Relaxed structures from a DFT study of perovskite SrTiO3 with 1 Mg for Sr in 8 formula units; stress-free

They can include metastable forms, forms that only their symmetry keeps from distorting, and reference structures, such as a clean host or a free molecule. Many lattices were held, and may come from another functional. Learned potentials proposed many of the starting structures, and made any amorphous part.

A crystal, started in the perovskite structure (MgSr7Ti8O24), loosely relaxed in PBEsol with the lattice free:
{"group": "Pm", "cell": {"a": 7.745, "b": 7.707, "c": 7.863, "beta": 90.54}, "sites": [["Mg", "1a", 0.9561, 0, 0.0811], ["O", "1a", 0.1987, 0, 0.2053], ["O", "1a", 0.2606, 0, 0.754], ["O", "1a", 0.7516, 0, 0.7076], ["O", "1a", 0.7811, 0, 0.2774], ["O", "1b", 0.2557, 0.5, 0.7204], ["O", "1b", 0.2736, 0.5, 0.2586], ["O", "1b", 0.727, 0.5, 0.208], ["O", "1b", 0.7589, 0.5, 0.7834], ["O", "2c", 0.0048, 0.253, 0.7202], ["O", "2c", 0.2419, 0.2741, 0.9908], ["O", "2c", 0.2681, 0.2275, 0.4871], ["O", "2c", 0.5013, 0.2212, 0.2277], ["O", "2c", 0.5085, 0.2518, 0.7625], ["O", "2c", 0.7359, 0.2811, 0.4923], ["O", "2c", 0.7881, 0.2001, 0.9955], ["O", "2c", 0.9993, 0.2768, 0.2582], ["Sr", "1a", 0.0083, 0, 0.5109], ["Sr", "1a", 0.4903, 0, 0.9953], ["Sr", "1a", 0.5053, 0, 0.5062], ["Sr", "1b", 0.4861, 0.5, 0.9964], ["Sr", "1b", 0.4925, 0.5, 0.5121], ["Sr", "1b", 0.9944, 0.5, 0.009], ["Sr", "1b", 0.9985, 0.5, 0.5073], ["Ti", "2c", 0.243, 0.2492, 0.2535], ["Ti", "2c", 0.2436, 0.2488, 0.7585], ["Ti", "2c", 0.7422, 0.254, 0.2615], ["Ti", "2c", 0.7542, 0.2442, 0.7643]]}

A crystal, started in the perovskite structure (MgSr7Ti8O24), relaxed in PBEsol with the lattice free:
{"group": "Amm2", "cell": {"a": 7.678, "b": 11.007, "c": 11.156}, "sites": [["Mg", "2a", 0, 0, 0.9242], ["O", "2a", 0, 0, 0.2612], ["O", "2a", 0, 0, 0.7327], ["O", "2b", 0.5, 0, 0.2688], ["O", "2b", 0.5, 0, 0.7915], ["O", "4d", 0, 0.2321, 0.5311], ["O", "4e", 0.5, 0.2343, 0.9884], ["O", "8f", 0.2038, 0.1205, 0.8892], ["O", "8f", 0.2444, 0.1275, 0.3862], ["O", "8f", 0.2613, 0.1275, 0.1383], ["O", "8f", 0.2822, 0.1251, 0.6365], ["Sr", "2a", 0, 0, 0.4975], ["Sr", "2b", 0.5, 0, 0.0112], ["Sr", "2b", 0.5, 0, 0.4953], ["Sr", "4d", 0, 0.2452, 0.2507], ["Sr", "4e", 0.5, 0.2443, 0.2547], ["Ti", "4c", 0.2477, 0, 0.2477], ["Ti", "4c", 0.2579, 0, 0.7436], ["Ti", "8f", 0.2451, 0.2458, 0.9996]]}

A crystal, started in the perovskite structure (MgSr7Ti8O24), relaxed in r2SCAN+rVV10 with the lattice free:
{"group": "Amm2", "cell": {"a": 7.69, "b": 11.023, "c": 11.168}, "sites": [["Mg", "2a", 0, 0, 0.9239], ["O", "2a", 0, 0, 0.2615], ["O", "2a", 0, 0, 0.7341], ["O", "2b", 0.5, 0, 0.2672], ["O", "2b", 0.5, 0, 0.7903], ["O", "4d", 0, 0.2324, 0.5298], ["O", "4e", 0.5, 0.2346, 0.9894], ["O", "8f", 0.2042, 0.1202, 0.8895], ["O", "8f", 0.2452, 0.1278, 0.3859], ["O", "8f", 0.2601, 0.1273, 0.1381], ["O", "8f", 0.2805, 0.1249, 0.6366], ["Sr", "2a", 0, 0, 0.4984], ["Sr", "2b", 0.5, 0, 0.0111], ["Sr", "2b", 0.5, 0, 0.4952], ["Sr", "4d", 0, 0.2453, 0.2508], ["Sr", "4e", 0.5, 0.2444, 0.2548], ["Ti", "4c", 0.2474, 0, 0.2476], ["Ti", "4c", 0.2576, 0, 0.7438], ["Ti", "8f", 0.245, 0.2455, 0.9998]]}

A crystal, started in the perovskite structure (MgSr7Ti8O24), relaxed in LDA with the lattice free:
{"group": "Amm2", "cell": {"a": 7.617, "b": 10.893, "c": 11.029}, "sites": [["Mg", "2a", 0, 0, 0.9246], ["O", "2a", 0, 0, 0.2596], ["O", "2a", 0, 0, 0.7316], ["O", "2b", 0.5, 0, 0.2689], ["O", "2b", 0.5, 0, 0.7919], ["O", "4d", 0, 0.232, 0.5312], ["O", "4e", 0.5, 0.2347, 0.9869], ["O", "8f", 0.2032, 0.1203, 0.8883], ["O", "8f", 0.2437, 0.1268, 0.3854], ["O", "8f", 0.2627, 0.128, 0.1377], ["O", "8f", 0.2829, 0.1255, 0.6358], ["Sr", "2a", 0, 0, 0.498], ["Sr", "2b", 0.5, 0, 0.0124], ["Sr", "2b", 0.5, 0, 0.4961], ["Sr", "4d", 0, 0.245, 0.2515], ["Sr", "4e", 0.5, 0.2446, 0.2553], ["Ti", "4c", 0.2479, 0, 0.2495], ["Ti", "4c", 0.2574, 0, 0.7447], ["Ti", "8f", 0.2455, 0.2456, 0.0009]]}
